Relaxed crystal structures

EuNb4O6 (P4/mmm), relaxed in r2SCAN:
{"group": "P4/mmm", "cell": {"a": 4.174, "c": 8.056}, "sites": [["Eu", "1a", 0, 0, 0], ["Nb", "2e", 0, 0.5, 0.5], ["Nb", "2h", 0.5, 0.5, 0.2514], ["O", "1b", 0, 0, 0.5], ["O", "1c", 0.5, 0.5, 0], ["O", "4i", 0, 0.5, 0.2351]]}

EuY2O4 (Cmcm), relaxed in r2SCAN:
{"group": "Cmcm", "cell": {"a": 3.35, "b": 11.119, "c": 11.003}, "sites": [["Eu", "4c", 0, 0.3853, 0.25], ["Y", "8f", 0, 0.1325, 0.0724], ["O", "4c", 0, 0.0407, 0.25], ["O", "4b", 0, 0.5, 0], ["O", "8f", 0, 0.2341, 0.6107]]}

Ca4EuO5 (I4/m), relaxed in r2SCAN:
{"group": "I4/m", "cell": {"a": 7.676, "c": 4.866}, "sites": [["Eu", "2a", 0, 0, 0], ["Ca", "8h", 0.198, 0.3999, 0], ["O", "2b", 0, 0, 0.5], ["O", "8h", 0.3065, 0.1033, 0]]}
